Relaxed structures: R-3m RbYS2(11-20) on Fm-3m CaF2(111)

2 cells of RbYS2(11-20) on 8 of CaF2(111), with [1-10-1] along [10-1]; the film is strained by −0.8% and −3.7% in the plane and +1.2% along its normal. The learned potential PET-MAD placed the film on the substrate, for up to three pairs of terminations. DFT then relaxed up to 6 Å on each side of the interface, with the rest of the substrate held and the rest of the film rigid, and the same atoms of each slab alone.

The interface (48 Ca, 96 F, 18 Rb, 36 S and 18 Y atoms), relaxed in r2SCAN+rVV10:
216
Lattice="-7.6747 0 0 3.8374 -13.293 0 0 0 50.4" pbc="T T F"
F -3.833 -13.291 7.024
F 0.004 -13.291 7.024
F -1.914 -9.968 7.024
F 1.923 -9.968 7.024
F -3.833 -6.644 7.024
F 0.004 -6.644 7.024
F -5.752 -3.321 7.024
F -1.914 -3.321 7.024
Ca -1.917 -12.187 7.833
Ca 1.921 -12.187 7.833
Ca -3.835 -8.864 7.833
Ca 0.002 -8.864 7.833
Ca -5.754 -5.54 7.833
Ca -1.917 -5.54 7.833
Ca -3.835 -2.217 7.833
Ca 0.002 -2.217 7.833
F -3.833 -11.077 8.623
F 0.004 -11.077 8.623
F -1.914 -7.754 8.623
F 1.923 -7.754 8.623
F -3.833 -4.431 8.623
F 0.004 -4.431 8.623
F -5.752 -1.108 8.623
F -1.914 -1.108 8.623
F -1.918 -12.186 10.166
F 1.919 -12.186 10.166
F -3.837 -8.862 10.166
F 0 -8.862 10.166
F -5.756 -5.539 10.166
F -1.918 -5.539 10.166
F -3.837 -2.216 10.166
F 0 -2.216 10.166
Ca -3.841 -11.078 10.95
Ca -0.004 -11.078 10.95
Ca -1.922 -7.755 10.95
Ca 1.915 -7.755 10.95
Ca -3.841 -4.432 10.95
Ca -0.004 -4.432 10.95
Ca -5.76 -1.108 10.95
Ca -1.922 -1.108 10.95
F -1.919 -9.972 11.738
F 1.919 -9.972 11.738
F -3.837 -6.648 11.738
F 0 -6.648 11.738
F -5.756 -3.325 11.738
F -1.919 -3.325 11.738
F -3.837 -0.002 11.738
F 0 -0.002 11.738
F -3.837 -11.077 13.309
F 0 -11.077 13.309
F -1.919 -7.754 13.309
F 1.919 -7.754 13.309
F -3.837 -4.431 13.309
F 0 -4.431 13.309
F -5.756 -1.108 13.309
F -1.919 -1.108 13.309
Ca -1.919 -9.97 14.093
Ca 1.919 -9.97 14.093
Ca -3.837 -6.647 14.093
Ca 0 -6.647 14.093
Ca -5.756 -3.323 14.093
Ca -1.919 -3.323 14.093
Ca -3.837 0 14.093
Ca 0 0 14.093
F -1.919 -12.185 14.876
F 1.919 -12.185 14.876
F -3.837 -8.862 14.876
F 0 -8.862 14.876
F -5.756 -5.539 14.876
F -1.919 -5.539 14.876
F -3.837 -2.216 14.876
F 0 -2.216 14.876
F -1.919 -9.97 16.442
F 1.919 -9.97 16.442
F -3.837 -6.647 16.442
F 0 -6.647 16.442
F -5.756 -3.323 16.442
F -1.919 -3.323 16.442
F -3.837 0 16.442
F 0 0 16.442
Ca -1.919 -12.185 17.226
Ca 1.919 -12.185 17.226
Ca -3.837 -8.862 17.226
Ca 0 -8.862 17.226
Ca -5.756 -5.539 17.226
Ca -1.919 -5.539 17.226
Ca -3.837 -2.216 17.226
Ca 0 -2.216 17.226
F -3.837 -11.077 18.009
F 0 -11.077 18.009
F -1.919 -7.754 18.009
F 1.919 -7.754 18.009
F -3.837 -4.431 18.009
F 0 -4.431 18.009
F -5.756 -1.108 18.009
F -1.919 -1.108 18.009
F -1.917 -12.165 19.578
F 1.927 -12.159 19.582
F -3.818 -8.878 19.577
F 0.005 -8.865 19.569
F -5.781 -5.521 19.558
F -1.904 -5.519 19.573
F -0.014 -2.257 19.602
F -3.861 -2.236 19.565
Ca 0.034 -11.053 20.335
Ca -3.835 -4.457 20.343
Ca -5.772 -1.096 20.327
Ca -3.848 -11.087 20.388
Ca -1.931 -7.742 20.368
Ca 1.964 -7.734 20.365
Ca -0.042 -4.452 20.365
Ca -1.916 -1.108 20.377
F 0.041 -6.703 21.111
F -3.84 -6.6 21.082
F -3.834 -0.009 21.066
F -0.003 -0.018 21.12
F -1.901 -9.97 21.163
F 1.944 -9.881 21.203
F -5.737 -3.409 21.174
F -2.048 -3.287 21.23
F 0.148 -11.165 22.641
F -0.247 -4.559 22.649
F -5.727 -1.091 22.603
F -3.903 -11.146 22.721
F -2.008 -7.593 22.694
F -1.929 -0.993 22.747
F 2.086 -7.567 22.824
F -3.818 -4.638 23.128
Ca -0.023 -13.271 23.367
Ca -1.835 -10.079 23.409
Ca 0.042 -6.706 23.415
Ca -5.795 -3.295 23.393
Ca 1.917 -9.922 23.583
Ca -1.935 -3.185 23.633
Ca -7.607 -0.029 23.612
F -0.021 -8.861 23.772
Ca -3.755 -6.795 23.843
F 0.05 -2.25 23.962
F -1.846 -12.195 24.139
F -3.94 -2.126 24.176
F -3.683 -9.049 24.284
F 1.957 -12.179 24.563
F 1.145 -4.925 24.761
F -1.386 -6.464 25.146
S -5.495 -7.213 26.414
S 0.14 -10.365 26.528
S -1.857 -3.611 26.497
S -7.429 -0.441 26.576
Rb -2.6 -8.719 26.71
Y 0.078 -5.462 26.661
Rb -4.686 -2.094 26.709
Y 2.078 -12.083 26.855
Y 1.164 -8.735 28.485
Rb -3.677 -5.441 28.499
Y -0.784 -2.107 28.51
Rb -1.733 -12.046 28.585
S -6.452 -3.923 28.592
S -4.473 -10.518 28.661
S -0.889 -6.97 28.672
S -2.851 -0.332 28.675
S 0.094 -10.251 30.642
S -5.462 -7.231 30.635
S -1.844 -3.615 30.634
S -7.394 -0.589 30.645
Y 2.101 -12.066 30.717
Rb -2.686 -8.74 30.706
Y 0.184 -5.426 30.679
Rb -4.631 -2.13 30.684
Rb -1.737 -12.068 32.701
S -4.504 -10.549 32.701
Y 1.143 -8.748 32.7
S -0.888 -6.941 32.702
Rb -3.656 -5.421 32.701
S -6.422 -3.903 32.701
Y -0.776 -2.102 32.7
S -2.807 -0.294 32.702
Y 2.102 -12.071 34.748
S 0.071 -10.264 34.75
Rb -2.696 -8.744 34.748
S -5.463 -7.226 34.748
Y 0.183 -5.425 34.748
S -1.848 -3.617 34.75
Rb -4.615 -2.098 34.748
S -7.382 -0.579 34.748
Rb -1.737 -12.068 36.796
S -4.504 -10.549 36.796
Y 1.143 -8.748 36.796
S -0.888 -6.941 36.797
Rb -3.656 -5.421 36.796
S -6.422 -3.903 36.796
Y -0.776 -2.102 36.796
S -2.807 -0.294 36.797
Y 2.102 -12.07 38.777
Rb -2.694 -8.746 38.81
Y 0.184 -5.424 38.777
Rb -4.613 -2.1 38.81
S 0.094 -10.264 38.859
S -5.484 -7.228 38.857
S -1.825 -3.618 38.859
S -7.402 -0.582 38.857
S -4.437 -10.477 40.839
S -0.95 -7.017 40.844
S -6.356 -3.83 40.839
S -2.868 -0.37 40.844
Rb -1.733 -12.071 40.979
Y 1.146 -8.747 41.034
Rb -3.652 -5.425 40.979
Y -0.773 -2.1 41.034
Y 2.106 -12.072 42.551
Y 0.187 -5.426 42.551
S 0.178 -10.401 42.99
S -5.56 -7.097 42.995
S -1.741 -3.754 42.99
S -7.478 -0.45 42.995
Rb -2.694 -8.75 43.318
Rb -4.613 -2.103 43.318

The strained slab of R-3m RbYS2(11-20) alone (18 Rb, 36 S and 18 Y atoms), relaxed in r2SCAN+rVV10:
72
Lattice="-7.6747 0 0 3.8374 -13.293 0 0 0 30.24" pbc="T T F"
Rb -2.707 -8.745 6.547
Rb -4.622 -2.098 6.55
S 0.17 -10.391 6.888
S -5.577 -7.098 6.889
S -1.749 -3.745 6.888
S -7.496 -0.452 6.888
Y 2.093 -12.068 7.321
Y 0.174 -5.421 7.321
Y 1.133 -8.745 8.845
Y -0.786 -2.098 8.845
Rb -1.745 -12.069 8.904
Rb -3.664 -5.422 8.905
S -4.452 -10.485 9.034
S -0.957 -7.004 9.033
S -6.371 -3.838 9.035
S -2.875 -0.358 9.033
S 0.081 -10.258 11.017
S -5.492 -7.231 11.018
S -1.838 -3.611 11.018
S -7.411 -0.584 11.018
Y 2.091 -12.067 11.101
Rb -2.705 -8.742 11.067
Y 0.173 -5.421 11.1
Rb -4.624 -2.094 11.067
Rb -1.747 -12.065 13.078
S -4.514 -10.547 13.077
Y 1.132 -8.746 13.077
S -0.899 -6.938 13.079
Rb -3.666 -5.419 13.078
S -6.433 -3.9 13.077
Y -0.786 -2.099 13.077
S -2.817 -0.292 13.079
Y 2.092 -12.069 15.125
S 0.061 -10.261 15.127
Rb -2.706 -8.742 15.125
S -5.473 -7.223 15.125
Y 0.173 -5.423 15.125
S -1.858 -3.615 15.127
Rb -4.625 -2.095 15.125
S -7.392 -0.577 15.125
Rb -1.747 -12.065 17.173
S -4.514 -10.547 17.173
Y 1.132 -8.746 17.173
S -0.899 -6.938 17.174
Rb -3.666 -5.419 17.173
S -6.433 -3.9 17.173
Y -0.786 -2.099 17.173
S -2.817 -0.292 17.174
Y 2.092 -12.068 19.154
S 0.084 -10.262 19.236
Rb -2.704 -8.744 19.187
S -5.494 -7.226 19.234
Y 0.174 -5.421 19.154
S -1.835 -3.615 19.236
Rb -4.623 -2.097 19.187
S -7.412 -0.579 19.234
S -4.447 -10.475 21.216
S -0.96 -7.014 21.221
S -6.366 -3.828 21.216
S -2.878 -0.368 21.221
Rb -1.743 -12.069 21.356
Y 1.136 -8.745 21.411
Rb -3.662 -5.422 21.356
Y -0.783 -2.098 21.411
Y 2.096 -12.07 22.928
Y 0.177 -5.423 22.928
S 0.168 -10.398 23.367
S -5.57 -7.094 23.371
S -1.751 -3.752 23.367
S -7.489 -0.448 23.371
Rb -2.704 -8.747 23.695
Rb -4.623 -2.101 23.695
